Relaxed structures from a DFT study of S on P's site at the coherent twin boundary on (111) in GaP (F-43m); a rotation twin

They can include metastable forms, forms that only their symmetry keeps from distorting, and reference structures, such as a clean host or a free molecule. Many lattices were held, and may come from another functional. Learned potentials proposed many of the starting structures, and made any amorphous part.

A periodic cell with the fault and a point defect at one site (144 Ga, 143 P and 1 S atoms, charge +1), relaxed in r2SCAN:
288
Lattice="11.5961 -6.695 0 0 13.3901 0 0 0 37.8991" pbc="T T T"
P 5.799 -3.349 2.353
P 9.663 -3.348 2.353
P 3.864 -0.001 2.353
P 7.73 -0.001 2.35
P 1.931 3.347 2.353
P 5.796 3.346 2.353
P 9.662 3.347 2.353
P -0.001 6.696 2.353
P 3.865 6.694 2.351
P 7.73 6.694 2.353
P 1.932 10.042 2.353
P -0.001 13.389 2.352
Ga 5.798 -1.117 3.133
Ga 9.663 -1.116 3.133
Ga -0.001 2.231 3.134
Ga 3.863 2.23 3.136
Ga 7.73 2.23 3.134
Ga 1.932 5.579 3.133
Ga 5.797 5.578 3.134
Ga 9.663 5.578 3.134
Ga -0.001 8.928 3.136
Ga 3.865 8.925 3.133
Ga 7.732 8.925 3.136
Ga 1.932 12.273 3.134
P 5.799 -1.117 5.506
P 9.662 -1.115 5.506
P -0.001 2.232 5.51
P 3.863 2.23 5.512
P 7.728 2.23 5.506
P 11.595 2.232 5.512
P 1.932 5.58 5.506
P 5.795 5.578 5.506
P 9.661 5.578 5.51
P 3.865 8.925 5.506
P 7.731 8.925 5.512
P 1.933 12.272 5.51
Ga 7.731 -2.232 6.29
Ga 1.929 1.114 6.287
Ga 5.797 1.113 6.29
Ga 9.661 1.116 6.29
Ga -0.001 4.467 6.286
Ga 3.863 4.464 6.29
Ga 7.726 4.46 6.286
Ga 1.933 7.811 6.29
Ga 5.797 7.808 6.29
Ga 9.665 7.809 6.287
Ga -0.001 11.16 6.287
Ga 3.868 11.155 6.286
P 9.652 -5.574 8.675
P 7.729 -2.231 8.662
P 11.595 -2.226 8.658
P 1.941 1.121 8.675
P 5.798 1.115 8.662
P 9.661 1.114 8.662
P 3.865 4.464 8.662
P 7.725 4.46 8.659
P 11.595 4.451 8.675
P 1.932 7.809 8.662
P 5.795 7.81 8.662
P 3.869 11.155 8.658
Ga 11.595 -6.696 9.369
Ga 9.664 -3.334 9.449
Ga 3.875 -0.009 9.449
Ga 9.65 3.342 9.449
Ga 1.929 3.36 9.449
Ga 7.719 6.686 9.449
Ga 1.944 10.037 9.449
Ga 5.801 -3.35 9.456
Ga 7.73 -0.001 9.455
Ga 5.793 3.345 9.456
Ga -0.001 6.699 9.456
Ga 3.864 6.694 9.455
P 5.801 -3.349 11.837
P 9.675 -3.341 11.831
S -0.001 0 11.84
P 3.865 -0.013 11.831
P 7.73 0 11.836
P 5.795 3.346 11.836
P 1.921 3.354 11.831
P 9.651 3.354 11.831
P 0 6.698 11.837
P 3.865 6.695 11.836
P 7.73 6.682 11.831
P 1.944 10.049 11.831
Ga 3.875 -2.237 12.648
Ga 7.727 -2.23 12.639
Ga 5.8 1.118 12.639
Ga 9.663 1.113 12.639
Ga 0 4.475 12.648
Ga 3.868 4.464 12.639
Ga 7.72 4.457 12.648
Ga 1.932 7.807 12.639
Ga 5.795 7.813 12.639
Ga 9.59 -5.537 12.66
Ga 2.006 1.158 12.66
Ga -0.001 11.075 12.66
P 9.674 -5.585 15.002
P 3.871 -2.234 15.003
P 7.733 -2.23 14.997
P 1.923 1.111 15.002
P 5.797 1.114 14.997
P 9.662 1.119 14.997
P 0 4.471 15.003
P 3.863 4.464 14.997
P 7.725 4.461 15.003
P 1.934 7.813 14.997
P 5.799 7.809 14.997
P 0 11.171 15.002
Ga 7.727 -4.46 15.79
Ga 1.945 -1.122 15.798
Ga 5.802 -1.115 15.796
Ga 9.661 -1.112 15.796
Ga 0 2.246 15.798
Ga 3.87 2.235 15.79
Ga 7.729 2.229 15.796
Ga 1.935 5.583 15.796
Ga 5.794 5.58 15.796
Ga 9.651 5.573 15.798
Ga 0 8.922 15.79
Ga 3.867 8.924 15.796
P 7.735 -4.465 18.149
P 3.862 2.231 18.15
P 0 8.932 18.15
P 1.933 -1.115 18.154
P 5.8 -1.116 18.155
P 9.663 -1.113 18.155
P 0 2.233 18.154
P 7.729 2.231 18.155
P 1.933 5.582 18.155
P 5.797 5.579 18.155
P 9.663 5.58 18.154
P 3.867 8.926 18.155
Ga 5.8 -3.348 18.945
Ga 9.663 -3.344 18.947
Ga 0 0.001 18.947
Ga 3.867 0 18.947
Ga 7.731 0.001 18.95
Ga 5.796 3.347 18.945
Ga 9.662 3.347 18.947
Ga 1.933 3.35 18.947
Ga 0 6.698 18.945
Ga 3.866 6.696 18.95
Ga 7.729 6.695 18.947
Ga 1.934 10.042 18.947
P 5.8 -3.348 21.306
P 9.664 -3.347 21.307
P 0 0.001 21.307
P 3.866 0.001 21.307
P 7.731 0.001 21.309
P 1.933 3.348 21.307
P 5.796 3.347 21.306
P 9.664 3.348 21.307
P 0 6.698 21.306
P 3.866 6.696 21.309
P 7.731 6.696 21.307
P 1.933 10.043 21.307
Ga 9.663 -5.578 22.099
Ga 3.866 -2.231 22.098
Ga 7.731 -2.231 22.1
Ga 1.933 1.117 22.099
Ga 5.798 1.116 22.1
Ga 9.663 1.117 22.1
Ga 0 4.465 22.098
Ga 3.865 4.464 22.1
Ga 7.73 4.464 22.098
Ga 1.933 7.812 22.1
Ga 5.798 7.811 22.1
Ga 0 11.159 22.099
P 9.664 -5.579 24.461
P 3.866 -2.231 24.46
P 7.731 -2.231 24.462
P 1.933 1.116 24.461
P 5.798 1.116 24.462
P 9.664 1.117 24.462
P 0 4.465 24.46
P 3.865 4.464 24.462
P 7.73 4.464 24.46
P 1.933 7.812 24.462
P 5.799 7.812 24.462
P 0 11.159 24.461
Ga 7.731 -4.463 25.251
Ga 1.933 -1.116 25.251
Ga 5.798 -1.115 25.251
Ga 9.663 -1.115 25.251
Ga 0 2.233 25.251
Ga 3.865 2.232 25.252
Ga 7.731 2.232 25.251
Ga 1.933 5.58 25.251
Ga 5.798 5.58 25.251
Ga 9.663 5.579 25.251
Ga 0 8.928 25.251
Ga 3.865 8.927 25.251
P 7.732 -4.463 27.614
P 1.933 -1.115 27.613
P 5.799 -1.115 27.614
P 9.664 -1.115 27.614
P 0.001 2.232 27.614
P 3.866 2.232 27.614
P 7.731 2.232 27.614
P 1.933 5.58 27.614
P 5.799 5.58 27.614
P 9.664 5.58 27.614
P 0.001 8.928 27.614
P 3.866 8.927 27.614
Ga 5.799 -3.347 28.408
Ga 9.664 -3.347 28.408
Ga 0 0 28.408
Ga 3.866 0 28.408
Ga 7.731 0 28.408
Ga 1.933 3.348 28.408
Ga 5.798 3.348 28.408
Ga 9.664 3.348 28.408
Ga 0 6.696 28.408
Ga 3.866 6.696 28.408
Ga 7.731 6.695 28.408
Ga 1.933 10.043 28.408
P 5.798 -3.347 30.785
P 9.664 -3.347 30.785
P 0 0 30.786
P 3.866 0 30.785
P 7.731 0 30.785
P 1.933 3.348 30.785
P 5.798 3.348 30.785
P 9.664 3.348 30.785
P 0 6.696 30.786
P 3.866 6.695 30.785
P 7.731 6.695 30.785
P 1.933 10.043 30.785
Ga 7.731 -4.463 31.574
Ga 1.933 -1.115 31.574
Ga 5.798 -1.115 31.574
Ga 9.664 -1.115 31.574
Ga 0 2.232 31.574
Ga 3.865 2.232 31.574
Ga 7.731 2.232 31.574
Ga 1.933 5.58 31.574
Ga 5.798 5.58 31.574
Ga 9.663 5.579 31.574
Ga 0 8.928 31.574
Ga 3.866 8.927 31.574
P 7.731 -4.464 33.94
P 1.933 -1.116 33.941
P 5.798 -1.116 33.941
P 9.663 -1.116 33.941
P 0 2.232 33.941
P 3.865 2.231 33.941
P 7.731 2.231 33.941
P 1.933 5.579 33.941
P 5.798 5.579 33.941
P 9.663 5.579 33.941
P 0 8.927 33.94
P 3.865 8.927 33.941
Ga 9.663 -5.579 34.726
Ga 3.865 -2.232 34.726
Ga 7.731 -2.232 34.726
Ga 1.933 1.116 34.726
Ga 5.798 1.115 34.726
Ga 9.663 1.116 34.726
Ga 0 4.463 34.726
Ga 3.865 4.463 34.726
Ga 7.731 4.463 34.726
Ga 1.933 7.811 34.726
Ga 5.798 7.81 34.726
Ga 0 11.158 34.726
P 9.663 -5.58 37.096
P 3.866 -2.233 37.097
P 7.731 -2.232 37.095
P 1.932 1.115 37.096
P 5.797 1.115 37.095
P 9.663 1.116 37.095
P 0 4.463 37.097
P 3.865 4.463 37.096
P 7.73 4.462 37.097
P 1.932 7.811 37.095
P 5.798 7.81 37.095
P 0 11.158 37.096
Ga 5.799 -3.349 37.88
Ga 9.663 -3.348 37.879
Ga 0 -0.001 37.879
Ga 3.865 -0.001 37.879
Ga 7.731 0 37.878
Ga 1.932 3.347 37.879
Ga 5.797 3.346 37.88
Ga 9.663 3.347 37.879
Ga 0 6.696 37.88
Ga 3.865 6.695 37.878
Ga 7.731 6.694 37.879
Ga 1.932 10.042 37.879

A periodic cell with the fault and a point defect at one site (144 Ga, 143 P and 1 S atoms, charge +1), relaxed in r2SCAN:
288
Lattice="11.5961 -6.695 0 0 13.3901 0 0 0 37.8991" pbc="T T T"
P 7.732 -0.003 2.35
P 9.66 3.344 2.349
P -0.001 6.696 2.35
P 3.864 6.696 2.349
P 7.727 6.692 2.349
P 5.799 10.039 2.35
P 9.665 -3.351 2.355
P 3.866 -0.003 2.352
P 1.932 3.347 2.352
P 5.794 3.344 2.355
P 11.594 6.692 2.353
P 1.932 10.043 2.355
Ga 1.932 -1.114 3.13
Ga 5.801 -1.119 3.13
Ga 9.665 -1.117 3.133
Ga 0.003 2.228 3.13
Ga 3.861 2.227 3.13
Ga 7.729 2.228 3.133
Ga 11.594 2.232 3.133
Ga 1.932 5.581 3.13
Ga 5.795 5.578 3.133
Ga 9.658 5.575 3.129
Ga 3.866 8.927 3.133
Ga 7.731 8.923 3.133
P 11.586 -4.46 5.517
P 5.802 -1.12 5.503
P 9.662 -1.116 5.506
P 3.873 2.236 5.517
P 7.731 2.23 5.506
P 11.594 2.229 5.506
P 1.932 5.584 5.503
P 5.797 5.579 5.506
P 9.656 5.575 5.502
P 3.865 8.925 5.506
P 7.728 8.926 5.506
P 1.931 12.262 5.517
Ga 1.931 1.114 6.209
Ga 3.876 -2.236 6.287
Ga 7.734 -2.235 6.295
Ga 5.806 1.106 6.288
Ga 9.662 1.115 6.296
Ga 0.002 4.475 6.287
Ga 3.861 4.475 6.287
Ga 7.725 4.46 6.295
Ga 11.582 4.458 6.287
Ga 1.932 7.815 6.295
Ga 5.797 7.81 6.296
Ga 9.652 7.801 6.287
P 9.662 -5.568 8.656
P 7.726 -2.23 8.662
P 11.585 -2.238 8.656
S 1.932 1.116 8.668
P 5.796 1.128 8.656
P 9.662 1.116 8.663
P 3.875 4.458 8.656
P 7.733 4.465 8.662
P 1.932 7.808 8.662
P 5.797 7.81 8.663
P 0.009 11.153 8.656
P 3.854 11.153 8.656
Ga 5.8 -3.349 9.469
Ga 9.652 -3.342 9.475
Ga 3.936 -0.04 9.491
Ga 7.732 -0.002 9.469
Ga 9.66 3.347 9.469
Ga 1.932 3.431 9.492
Ga 5.807 3.354 9.475
Ga 0 6.699 9.469
Ga 3.863 6.699 9.469
Ga 7.727 6.692 9.469
Ga 11.524 6.654 9.491
Ga 1.932 10.032 9.475
P 5.797 -3.346 11.841
P 9.659 -3.345 11.844
P 0.002 0.003 11.845
P 3.861 0.003 11.845
P 7.729 0.001 11.84
P 11.595 0.001 11.841
P 1.931 3.345 11.845
P 9.663 3.349 11.84
P 5.8 3.35 11.844
P 3.864 6.696 11.841
P 7.73 6.696 11.84
P 1.932 10.04 11.844
Ga 9.655 -5.573 12.64
Ga 7.726 -2.228 12.641
Ga 11.587 -2.227 12.64
Ga 1.931 1.117 12.644
Ga 5.804 1.122 12.64
Ga 9.662 1.117 12.638
Ga 3.872 4.468 12.64
Ga 7.734 4.467 12.641
Ga 1.931 7.808 12.641
Ga 5.797 7.812 12.638
Ga -0.001 11.151 12.64
Ga 3.864 11.151 12.64
P 9.664 -5.578 14.997
P 3.866 -2.228 14.997
P 7.731 -2.23 14.998
P 1.932 1.118 14.998
P 5.797 1.117 14.998
P 9.663 1.118 14.997
P 0.001 4.465 14.997
P 3.863 4.465 14.997
P 7.729 4.465 14.998
P 11.594 4.467 14.997
P 1.932 7.814 14.998
P 5.797 7.813 14.997
Ga 7.73 -4.462 15.791
Ga 11.593 -4.46 15.792
Ga 1.932 -1.116 15.791
Ga 5.799 -1.114 15.793
Ga 9.663 -1.113 15.791
Ga 3.866 2.235 15.791
Ga 7.731 2.234 15.791
Ga 11.595 2.234 15.791
Ga 1.932 5.583 15.792
Ga 5.797 5.582 15.791
Ga 9.661 5.58 15.792
Ga 3.865 8.929 15.79
P 7.731 -4.46 18.151
P 1.933 -1.111 18.151
P 5.798 -1.112 18.153
P 9.664 -1.112 18.151
P 0.001 2.235 18.152
P 3.864 2.235 18.152
P 7.731 2.235 18.151
P 1.933 5.583 18.152
P 5.797 5.583 18.151
P 9.663 5.583 18.152
P 0 8.931 18.151
P 3.865 8.931 18.151
Ga 5.798 -3.345 18.944
Ga 9.663 -3.344 18.944
Ga 0 0.003 18.945
Ga 3.866 0.003 18.945
Ga 7.731 0.003 18.944
Ga 1.932 3.352 18.945
Ga 5.798 3.351 18.943
Ga 9.663 3.351 18.944
Ga 0 6.699 18.944
Ga 3.865 6.699 18.944
Ga 7.73 6.698 18.944
Ga 1.933 10.046 18.943
P 5.799 -3.345 21.306
P 9.664 -3.345 21.306
P 0.001 0.002 21.307
P 3.866 0.002 21.307
P 7.731 0.003 21.306
P 1.933 3.35 21.307
P 9.664 3.35 21.306
P 5.799 3.35 21.306
P 0.001 6.697 21.306
P 3.866 6.697 21.306
P 7.732 6.697 21.306
P 1.934 10.044 21.306
Ga 9.664 -5.577 22.097
Ga 3.866 -2.23 22.097
Ga 7.731 -2.229 22.096
Ga 1.933 1.118 22.097
Ga 5.799 1.118 22.097
Ga 9.664 1.118 22.097
Ga 0 4.465 22.097
Ga 3.866 4.466 22.097
Ga 7.732 4.466 22.096
Ga 1.934 7.813 22.097
Ga 5.799 7.813 22.097
Ga 0.001 11.16 22.097
P 9.664 -5.578 24.461
P 3.866 -2.231 24.461
P 7.731 -2.23 24.46
P 1.934 1.117 24.461
P 5.799 1.117 24.461
P 9.664 1.117 24.461
P 0 4.465 24.461
P 3.867 4.465 24.461
P 7.732 4.465 24.461
P 1.934 7.812 24.461
P 5.799 7.812 24.461
P 0.001 11.159 24.461
Ga 7.732 -4.462 25.249
Ga 1.934 -1.115 25.249
Ga 5.799 -1.114 25.249
Ga 9.664 -1.115 25.249
Ga 0.001 2.233 25.249
Ga 3.866 2.233 25.249
Ga 7.732 2.233 25.249
Ga 1.934 5.58 25.249
Ga 5.799 5.58 25.249
Ga 9.665 5.58 25.249
Ga 0.001 8.928 25.249
Ga 3.866 8.927 25.249
P 7.732 -4.464 27.614
P 1.934 -1.116 27.614
P 5.799 -1.116 27.614
P 9.664 -1.116 27.614
P 0.001 2.232 27.614
P 3.867 2.232 27.614
P 7.732 2.232 27.614
P 1.934 5.579 27.614
P 5.799 5.579 27.614
P 9.665 5.579 27.614
P 0.001 8.927 27.614
P 3.867 8.926 27.614
Ga 5.799 -3.348 28.407
Ga 9.664 -3.348 28.406
Ga 0.001 0 28.406
Ga 3.866 0 28.406
Ga 7.732 0 28.406
Ga 1.934 3.347 28.406
Ga 5.799 3.347 28.406
Ga 9.664 3.347 28.406
Ga 0.001 6.695 28.406
Ga 3.866 6.695 28.406
Ga 7.732 6.695 28.406
Ga 1.934 10.042 28.406
P 5.799 -3.349 30.786
P 9.665 -3.349 30.785
P 0.001 -0.002 30.785
P 3.867 -0.001 30.785
P 7.732 -0.002 30.786
P 1.934 3.346 30.785
P 5.799 3.346 30.786
P 9.665 3.346 30.786
P 0.001 6.694 30.786
P 3.867 6.694 30.786
P 7.732 6.693 30.786
P 1.934 10.041 30.786
Ga 7.732 -4.465 31.572
Ga 1.934 -1.117 31.572
Ga 5.799 -1.117 31.572
Ga 9.664 -1.118 31.572
Ga 0.001 2.23 31.572
Ga 3.866 2.23 31.572
Ga 7.732 2.23 31.572
Ga 1.934 5.578 31.572
Ga 5.799 5.578 31.572
Ga 9.665 5.578 31.573
Ga 0.001 8.925 31.572
Ga 3.866 8.925 31.572
P 5.8 -1.119 33.941
P 9.665 -1.118 33.94
P 0.001 2.229 33.94
P 3.866 2.229 33.94
P 7.731 2.229 33.94
P 1.933 5.578 33.941
P 5.798 5.577 33.94
P 9.663 5.577 33.941
P 0.001 8.925 33.94
P 3.866 8.925 33.941
P 7.732 8.924 33.94
P 1.933 12.272 33.94
Ga 3.866 -2.233 34.723
Ga 7.733 -2.234 34.724
Ga 1.934 1.114 34.723
Ga 5.799 1.113 34.723
Ga 9.664 1.114 34.722
Ga 0.001 4.461 34.723
Ga 3.866 4.461 34.723
Ga 7.731 4.461 34.724
Ga 1.934 7.81 34.724
Ga 5.799 7.808 34.722
Ga 9.664 7.809 34.724
Ga 0.001 11.156 34.723
P 7.734 -2.236 37.096
P 1.933 1.113 37.095
P 5.798 1.112 37.095
P 9.663 1.114 37.094
P 0.001 4.462 37.095
P 3.865 4.462 37.095
P 7.728 4.459 37.096
P 1.933 7.812 37.096
P 5.798 7.809 37.094
P 9.663 7.808 37.096
P -0.001 11.156 37.096
P 3.866 11.156 37.095
Ga 9.666 -3.351 37.879
Ga 3.865 -0.002 37.876
Ga 7.732 -0.003 37.876
Ga 1.933 3.345 37.876
Ga 5.795 3.344 37.879
Ga 9.662 3.345 37.876
Ga 0 6.694 37.876
Ga 3.865 6.694 37.876
Ga 7.73 6.692 37.876
Ga 1.933 10.043 37.879
Ga 5.8 10.04 37.876
Ga 0 13.388 37.877

A periodic cell with the fault and a point defect at one site (144 Ga, 143 P and 1 S atoms, charge +1), relaxed in r2SCAN:
288
Lattice="11.5961 -6.695 0 0 13.3901 0 0 0 37.8991" pbc="T T T"
P 5.798 -3.347 2.353
P 9.663 -3.347 2.352
P 0 0 2.352
P 3.865 0 2.352
P 7.731 0 2.353
P 1.932 3.348 2.352
P 5.798 3.348 2.352
P 9.663 3.348 2.352
P 0 6.696 2.353
P 3.865 6.696 2.352
P 7.73 6.695 2.352
P 1.932 10.043 2.352
Ga 7.731 -4.463 3.136
Ga 1.933 -1.115 3.135
Ga 5.798 -1.115 3.135
Ga 9.664 -1.116 3.136
Ga 0 2.232 3.135
Ga 3.865 2.232 3.135
Ga 7.73 2.232 3.136
Ga 1.933 5.58 3.135
Ga 5.797 5.58 3.136
Ga 9.663 5.58 3.135
Ga -0.001 8.928 3.136
Ga 3.865 8.928 3.136
P 11.594 -4.464 5.508
P 5.797 -1.116 5.507
P 9.663 -1.116 5.508
P 3.864 2.232 5.507
P 7.729 2.231 5.508
P 11.594 2.232 5.508
P 1.931 5.579 5.507
P 5.796 5.579 5.508
P 9.662 5.579 5.507
P 3.864 8.927 5.508
P 7.729 8.926 5.508
P 1.931 12.274 5.508
Ga 3.864 -2.231 6.29
Ga 7.73 -2.232 6.289
Ga 1.931 1.116 6.286
Ga 5.796 1.114 6.289
Ga 9.662 1.116 6.29
Ga 0 4.463 6.29
Ga 3.863 4.463 6.29
Ga 7.729 4.463 6.289
Ga 11.594 4.463 6.29
Ga 1.931 7.811 6.289
Ga 5.796 7.81 6.289
Ga 9.662 7.81 6.29
P 7.728 -2.232 8.66
P 11.594 -2.233 8.663
P 1.93 1.115 8.662
P 5.795 1.114 8.663
P 9.661 1.115 8.661
P 3.862 4.462 8.663
P 7.729 4.463 8.66
P 11.593 4.462 8.663
P 1.93 7.809 8.66
P 5.795 7.81 8.661
P 9.661 7.81 8.663
P 3.863 11.158 8.663
Ga 9.66 -3.348 9.447
Ga 3.862 -0.001 9.446
Ga 7.729 -0.001 9.449
Ga 11.593 0 9.448
Ga 1.93 3.345 9.446
Ga 5.797 3.347 9.445
Ga 9.66 3.346 9.449
Ga 3.863 6.695 9.449
Ga 7.727 6.694 9.449
Ga 11.595 6.694 9.445
Ga 1.93 10.04 9.447
Ga 5.796 10.041 9.448
P 9.655 -3.346 11.832
P 3.872 -0.007 11.845
P 7.729 -0.002 11.834
P 11.593 -0.001 11.834
P 5.8 3.349 11.831
P 9.66 3.345 11.834
P 1.93 3.357 11.845
P 3.863 6.694 11.834
P 7.727 6.693 11.834
P 11.584 6.688 11.844
P 1.93 10.035 11.832
P 5.796 10.04 11.834
Ga 1.93 1.114 12.537
Ga 9.651 -5.573 12.618
Ga 7.724 -2.231 12.625
Ga 11.581 -2.23 12.618
Ga 5.805 1.122 12.617
Ga 9.66 1.114 12.624
Ga 3.875 4.466 12.617
Ga 7.732 4.464 12.625
Ga 1.93 7.804 12.625
Ga 5.795 7.809 12.624
Ga 0 11.144 12.618
Ga 3.86 11.144 12.618
P 3.872 -2.229 14.986
P 7.73 -2.235 14.992
S 1.93 1.114 14.993
P 5.796 1.103 14.986
P 9.661 1.114 14.991
P 0.007 4.467 14.986
P 3.853 4.467 14.986
P 7.726 4.46 14.992
P 11.584 4.467 14.986
P 1.93 7.811 14.992
P 5.796 7.809 14.991
P 9.661 7.797 14.986
Ga 11.522 -4.424 15.816
Ga 5.804 -1.123 15.799
Ga 9.657 -1.117 15.792
Ga 7.731 2.232 15.792
Ga 11.594 2.226 15.792
Ga 3.935 2.271 15.816
Ga 1.93 5.587 15.799
Ga 5.799 5.579 15.792
Ga 9.651 5.571 15.799
Ga 3.862 8.92 15.792
Ga 7.725 8.927 15.792
Ga 1.93 12.189 15.816
P 1.931 -1.106 18.159
P 5.801 -1.121 18.156
P 9.664 -1.118 18.152
P 0.008 2.224 18.159
P 3.854 2.224 18.158
P 7.728 2.227 18.152
P 11.592 2.232 18.152
P 1.93 5.583 18.156
P 5.793 5.578 18.152
P 9.656 5.574 18.156
P 3.865 8.927 18.152
P 7.73 8.922 18.152
Ga 9.656 -3.347 18.946
Ga 5.802 3.349 18.946
Ga 1.931 10.035 18.945
Ga 3.876 -0.009 18.954
Ga 7.732 -0.003 18.951
Ga 11.592 0.002 18.951
Ga 9.659 3.342 18.951
Ga 1.931 3.36 18.954
Ga 3.865 6.696 18.951
Ga 7.725 6.692 18.951
Ga 11.582 6.686 18.954
Ga 5.798 10.037 18.951
P 9.666 -3.35 21.305
P 3.865 -0.001 21.31
P 7.732 -0.002 21.31
P 1.932 3.347 21.31
P 5.795 3.345 21.305
P 9.662 3.346 21.31
P -0.001 6.695 21.31
P 3.865 6.695 21.31
P 7.729 6.693 21.31
P 1.932 10.045 21.305
P 5.799 10.041 21.31
P -0.001 13.389 21.31
Ga 7.732 -2.234 22.101
Ga 1.933 1.115 22.103
Ga 5.8 1.114 22.102
Ga 9.663 1.115 22.105
Ga -0.001 4.464 22.102
Ga 3.866 4.464 22.102
Ga 7.729 4.462 22.101
Ga 11.595 4.461 22.103
Ga 1.932 7.812 22.101
Ga 5.798 7.81 22.105
Ga 9.661 7.809 22.103
Ga 3.866 11.156 22.103
P 9.664 -5.579 24.463
P 3.866 -2.232 24.463
P 7.733 -2.232 24.462
P 1.934 1.116 24.463
P 5.799 1.116 24.463
P 9.664 1.116 24.465
P 0.001 4.463 24.463
P 3.867 4.463 24.463
P 7.731 4.463 24.462
P 1.934 7.812 24.462
P 5.799 7.811 24.465
P 0.001 11.158 24.463
Ga 7.732 -4.463 25.255
Ga 1.934 -1.116 25.255
Ga 5.8 -1.116 25.253
Ga 9.664 -1.116 25.255
Ga 0.001 2.232 25.255
Ga 3.866 2.232 25.255
Ga 7.732 2.232 25.255
Ga 1.934 5.58 25.253
Ga 5.799 5.579 25.255
Ga 9.664 5.579 25.254
Ga 0.001 8.927 25.255
Ga 3.866 8.927 25.255
P 7.734 -4.462 27.616
P 1.935 -1.115 27.615
P 5.801 -1.115 27.615
P 9.666 -1.115 27.616
P 0.003 2.233 27.615
P 3.868 2.233 27.615
P 7.733 2.233 27.616
P 1.935 5.581 27.615
P 5.801 5.58 27.616
P 9.666 5.58 27.615
P 0.003 8.928 27.616
P 3.868 8.928 27.616
Ga 5.801 -3.346 28.412
Ga 9.666 -3.346 28.411
Ga 0.002 0.001 28.411
Ga 3.868 0.001 28.411
Ga 7.733 0.001 28.411
Ga 1.935 3.349 28.411
Ga 5.801 3.349 28.412
Ga 9.666 3.349 28.411
Ga 0.003 6.696 28.412
Ga 3.868 6.696 28.411
Ga 7.733 6.696 28.411
Ga 1.935 10.044 28.411
P 5.801 -3.346 30.787
P 9.666 -3.346 30.787
P 0.003 0.002 30.787
P 3.868 0.002 30.786
P 7.734 0.002 30.787
P 1.936 3.349 30.786
P 5.801 3.349 30.787
P 9.666 3.349 30.787
P 0.003 6.697 30.787
P 3.868 6.697 30.787
P 7.734 6.697 30.787
P 1.936 10.044 30.787
Ga 7.734 -4.462 31.577
Ga 1.936 -1.114 31.577
Ga 5.801 -1.114 31.577
Ga 9.666 -1.114 31.577
Ga 0.003 2.234 31.577
Ga 3.868 2.233 31.577
Ga 7.734 2.233 31.577
Ga 1.936 5.581 31.577
Ga 5.801 5.581 31.577
Ga 9.666 5.581 31.577
Ga 0.003 8.929 31.577
Ga 3.868 8.928 31.577
P 7.733 -4.462 33.942
P 1.935 -1.114 33.942
P 5.8 -1.114 33.942
P 9.666 -1.114 33.942
P 0.002 2.233 33.942
P 3.868 2.233 33.942
P 7.733 2.233 33.942
P 1.935 5.581 33.942
P 5.8 5.581 33.942
P 9.666 5.581 33.942
P 0.002 8.928 33.942
P 3.868 8.928 33.942
Ga 9.665 -5.578 34.728
Ga 3.867 -2.23 34.728
Ga 7.733 -2.23 34.728
Ga 1.935 1.118 34.728
Ga 5.8 1.117 34.728
Ga 9.665 1.118 34.728
Ga 0.002 4.465 34.728
Ga 3.867 4.465 34.728
Ga 7.733 4.465 34.728
Ga 1.935 7.813 34.728
Ga 5.8 7.812 34.728
Ga 0.002 11.16 34.728
P 9.664 -5.578 37.096
P 3.866 -2.231 37.096
P 7.732 -2.231 37.096
P 1.934 1.117 37.096
P 5.799 1.117 37.096
P 9.664 1.117 37.096
P 0.001 4.464 37.096
P 3.866 4.465 37.096
P 7.732 4.464 37.096
P 1.934 7.812 37.096
P 5.799 7.812 37.096
P 0.001 11.159 37.096
Ga 5.799 -3.346 37.882
Ga 9.665 -3.346 37.881
Ga 0.001 0.001 37.882
Ga 3.866 0.001 37.881
Ga 7.732 0.001 37.882
Ga 1.934 3.349 37.881
Ga 5.799 3.349 37.882
Ga 9.664 3.349 37.881
Ga 0.001 6.696 37.882
Ga 3.866 6.696 37.881
Ga 7.732 6.696 37.881
Ga 1.934 10.044 37.881
